Relaxed structures from a DFT study of AlH3(N(CH3)3) adsorbed on Al-terminated Al3Ta(110)

They can include metastable forms and reference structures, such as a clean host or a free molecule. Learned potentials proposed many of the starting structures, and made any amorphous part.

A slab (Al67C3H12NTa18), relaxed in rev-vdW-DF2 with the first 48 atoms held:
101
Lattice="10.8783 0 0 -2.7196 12.8247 0 0 0 27.5" pbc="T T F"
Al 1.36 2.138 6
Al 4.079 2.138 6
Al 6.799 2.138 6
Al 9.518 2.138 6
Al -1.36 6.412 6
Al 1.36 6.412 6
Al 4.079 6.412 6
Al 6.799 6.412 6
Al -1.36 10.687 6
Al 1.36 10.687 6
Al 4.079 10.687 6
Al 6.799 10.687 6
Al 0 0 7.36
Ta 2.72 0 7.36
Al 5.439 0 7.36
Ta 8.159 0 7.36
Ta 0 4.275 7.36
Al 2.72 4.275 7.36
Ta 5.439 4.275 7.36
Al 8.159 4.275 7.36
Al 0 8.55 7.36
Ta 2.72 8.55 7.36
Al 5.439 8.55 7.36
Ta 8.159 8.55 7.36
Al 1.36 2.138 8.72
Al 4.079 2.138 8.72
Al 6.799 2.138 8.72
Al 9.518 2.138 8.72
Al -1.36 6.412 8.72
Al 1.36 6.412 8.72
Al 4.079 6.412 8.72
Al 6.799 6.412 8.72
Al -1.36 10.687 8.72
Al 1.36 10.687 8.72
Al 4.079 10.687 8.72
Al 6.799 10.687 8.72
Ta 0 0 10.079
Al 2.72 0 10.079
Ta 5.439 0 10.079
Al 8.159 0 10.079
Al 0 4.275 10.079
Ta 2.72 4.275 10.079
Al 5.439 4.275 10.079
Ta 8.159 4.275 10.079
Ta 0 8.55 10.079
Al 2.72 8.55 10.079
Ta 5.439 8.55 10.079
Al 8.159 8.55 10.079
Al 1.357 2.148 11.417
Al 4.077 2.135 11.421
Al 6.796 2.131 11.415
Al 9.518 2.143 11.417
Al -1.359 6.404 11.404
Al 1.359 6.413 11.445
Al 4.08 6.417 11.385
Al 6.799 6.41 11.409
Al -1.359 10.692 11.401
Al 1.359 10.683 11.414
Al 4.078 10.686 11.432
Al 6.797 10.696 11.403
Ta 2.74 8.558 12.74
Ta -0.009 4.292 12.809
Ta 5.435 4.266 12.793
Ta 8.155 8.548 12.773
Ta -0.01 12.814 12.8
Ta 5.444 12.822 12.789
Al 0.002 8.545 12.941
Al -0.003 0.015 12.994
Al 8.15 4.269 13.003
Al 5.453 8.582 12.961
Al 2.708 4.297 13.066
Al 2.718 12.774 13.062
Al 4.098 6.422 13.975
Al 6.796 6.417 14.041
Al 9.496 6.411 14.029
Al -1.396 10.688 14.025
Al 6.809 10.704 14.029
Al 1.359 2.138 14.059
Al 4.074 2.128 14.055
Al 6.796 2.124 14.054
Al 9.517 2.14 14.051
Al 1.286 10.661 14.122
Al 1.344 6.491 14.198
Al 4.105 10.675 14.164
Al 2.554 8.701 15.435
H 1.366 7.317 15.789
H 1.399 9.951 15.832
H 3.73 10.306 15.775
H 5.387 7.799 16.452
H 3.662 6.1 16.855
H 5.134 9.465 17.046
C 4.932 8.407 17.248
N 3.46 8.176 17.265
C 3.224 6.752 17.626
H 2.148 6.557 17.684
H 3.027 10.095 18.05
H 5.361 8.118 18.222
H 1.765 8.86 18.34
C 2.847 9.043 18.306
H 3.702 6.536 18.596
H 3.291 8.816 19.29

A slab (Al67C3H12NTa18), relaxed in rev-vdW-DF2 with the first 48 atoms held:
101
Lattice="10.8783 0 0 -2.7196 12.8247 0 0 0 27.5" pbc="T T F"
Al 1.36 2.138 6
Al 4.079 2.138 6
Al 6.799 2.138 6
Al 9.518 2.138 6
Al -1.36 6.412 6
Al 1.36 6.412 6
Al 4.079 6.412 6
Al 6.799 6.412 6
Al -1.36 10.687 6
Al 1.36 10.687 6
Al 4.079 10.687 6
Al 6.799 10.687 6
Al 0 0 7.36
Ta 2.72 0 7.36
Al 5.439 0 7.36
Ta 8.159 0 7.36
Ta 0 4.275 7.36
Al 2.72 4.275 7.36
Ta 5.439 4.275 7.36
Al 8.159 4.275 7.36
Al 0 8.55 7.36
Ta 2.72 8.55 7.36
Al 5.439 8.55 7.36
Ta 8.159 8.55 7.36
Al 1.36 2.138 8.72
Al 4.079 2.138 8.72
Al 6.799 2.138 8.72
Al 9.518 2.138 8.72
Al -1.36 6.412 8.72
Al 1.36 6.412 8.72
Al 4.079 6.412 8.72
Al 6.799 6.412 8.72
Al -1.36 10.687 8.72
Al 1.36 10.687 8.72
Al 4.079 10.687 8.72
Al 6.799 10.687 8.72
Ta 0 0 10.079
Al 2.72 0 10.079
Ta 5.439 0 10.079
Al 8.159 0 10.079
Al 0 4.275 10.079
Ta 2.72 4.275 10.079
Al 5.439 4.275 10.079
Ta 8.159 4.275 10.079
Ta 0 8.55 10.079
Al 2.72 8.55 10.079
Ta 5.439 8.55 10.079
Al 8.159 8.55 10.079
Al 1.362 2.144 11.415
Al 4.082 2.14 11.421
Al 6.802 2.127 11.417
Al 9.519 2.132 11.417
Al -1.358 6.404 11.403
Al 1.361 6.414 11.431
Al 4.08 6.417 11.415
Al 6.798 6.408 11.401
Al -1.36 10.69 11.409
Al 1.359 10.683 11.385
Al 4.08 10.687 11.445
Al 6.798 10.695 11.404
Ta 2.699 8.542 12.741
Ta 2.724 0.009 12.792
Ta -0.005 4.277 12.789
Ta 5.449 4.285 12.8
Ta 8.162 8.551 12.773
Ta 5.448 12.807 12.809
Al 5.436 8.555 12.941
Al 0.008 0.006 13.003
Al 8.162 4.26 12.994
Al -0.014 8.517 12.96
Al 2.721 4.326 13.063
Al 2.731 12.803 13.066
Al 6.835 6.412 14.025
Al 9.509 6.396 14.029
Al -1.357 10.683 14.041
Al 1.341 10.677 13.974
Al 6.821 10.688 14.029
Al 4.085 2.147 14.055
Al 6.799 2.137 14.06
Al 9.52 2.135 14.051
Al 1.363 2.151 14.054
Al 4.153 6.439 14.122
Al 1.334 6.425 14.164
Al 4.096 10.609 14.199
Al 2.883 8.399 15.435
H 1.708 6.793 15.775
H 4.038 7.149 15.832
H 4.071 9.784 15.79
H 0.045 9.29 16.441
H 1.761 10.998 16.854
H 0.302 7.627 17.043
C 0.499 8.686 17.241
N 1.971 8.923 17.262
C 2.201 10.347 17.624
H 3.277 10.546 17.682
H 2.408 7.005 18.047
H 0.067 8.978 18.212
C 2.584 8.057 18.304
H 3.665 8.243 18.342
H 1.723 10.561 18.594
H 2.136 8.283 19.287

A slab (Al67C3H12NTa18), relaxed in rev-vdW-DF2 with the first 48 atoms held:
101
Lattice="10.8783 0 0 -2.7196 12.8247 0 0 0 27.5" pbc="T T F"
Al 1.36 2.138 6
Al 4.079 2.138 6
Al 6.799 2.138 6
Al 9.518 2.138 6
Al -1.36 6.412 6
Al 1.36 6.412 6
Al 4.079 6.412 6
Al 6.799 6.412 6
Al -1.36 10.687 6
Al 1.36 10.687 6
Al 4.079 10.687 6
Al 6.799 10.687 6
Al 0 0 7.36
Ta 2.72 0 7.36
Al 5.439 0 7.36
Ta 8.159 0 7.36
Ta 0 4.275 7.36
Al 2.72 4.275 7.36
Ta 5.439 4.275 7.36
Al 8.159 4.275 7.36
Al 0 8.55 7.36
Ta 2.72 8.55 7.36
Al 5.439 8.55 7.36
Ta 8.159 8.55 7.36
Al 1.36 2.138 8.72
Al 4.079 2.138 8.72
Al 6.799 2.138 8.72
Al 9.518 2.138 8.72
Al -1.36 6.412 8.72
Al 1.36 6.412 8.72
Al 4.079 6.412 8.72
Al 6.799 6.412 8.72
Al -1.36 10.687 8.72
Al 1.36 10.687 8.72
Al 4.079 10.687 8.72
Al 6.799 10.687 8.72
Ta 0 0 10.079
Al 2.72 0 10.079
Ta 5.439 0 10.079
Al 8.159 0 10.079
Al 0 4.275 10.079
Ta 2.72 4.275 10.079
Al 5.439 4.275 10.079
Ta 8.159 4.275 10.079
Ta 0 8.55 10.079
Al 2.72 8.55 10.079
Ta 5.439 8.55 10.079
Al 8.159 8.55 10.079
Al 1.361 2.132 11.415
Al 4.081 2.136 11.413
Al 6.8 2.14 11.413
Al 9.52 2.142 11.418
Al -1.358 6.418 11.433
Al 1.357 6.407 11.4
Al 4.079 6.41 11.411
Al 6.802 6.417 11.393
Al -1.359 10.682 11.435
Al 1.358 10.693 11.399
Al 4.079 10.689 11.412
Al 6.801 10.683 11.392
Ta 8.159 0.004 12.791
Ta 0.01 4.281 12.792
Ta 5.44 4.272 12.789
Ta 2.715 8.549 12.779
Ta 8.15 8.55 12.776
Ta 0.011 12.818 12.79
Al 5.447 0.008 12.995
Al 2.727 4.264 12.997
Al 8.162 4.292 13.04
Al -0.01 8.55 12.99
Al 5.426 8.551 12.975
Al -2.717 12.81 13.043
Al 4.073 2.126 14.05
Al 1.38 6.398 14.015
Al 4.078 6.415 14.049
Al 6.773 6.433 14.001
Al 1.377 10.703 14.015
Al 6.774 10.666 14.002
Al 1.355 2.14 14.054
Al 6.8 2.14 14.052
Al 9.522 2.144 14.056
Al 4.078 10.685 14.051
Al -1.351 6.408 14.158
Al -1.352 10.693 14.161
Al 8.687 8.549 15.696
H -1.448 6.867 15.797
H -1.454 10.234 15.802
H 7.365 8.539 16.618
H 0.772 7.726 16.7
H 0.72 9.51 16.736
C 0.485 8.598 17.304
N -0.963 8.553 17.581
H -0.96 6.447 17.791
H -1.099 10.649 17.832
H 1.068 8.597 18.243
C -1.287 7.333 18.35
C -1.357 9.733 18.378
H 8.505 7.279 18.499
H 8.436 9.709 18.543
H -0.779 7.353 19.331
H -0.835 9.729 19.352
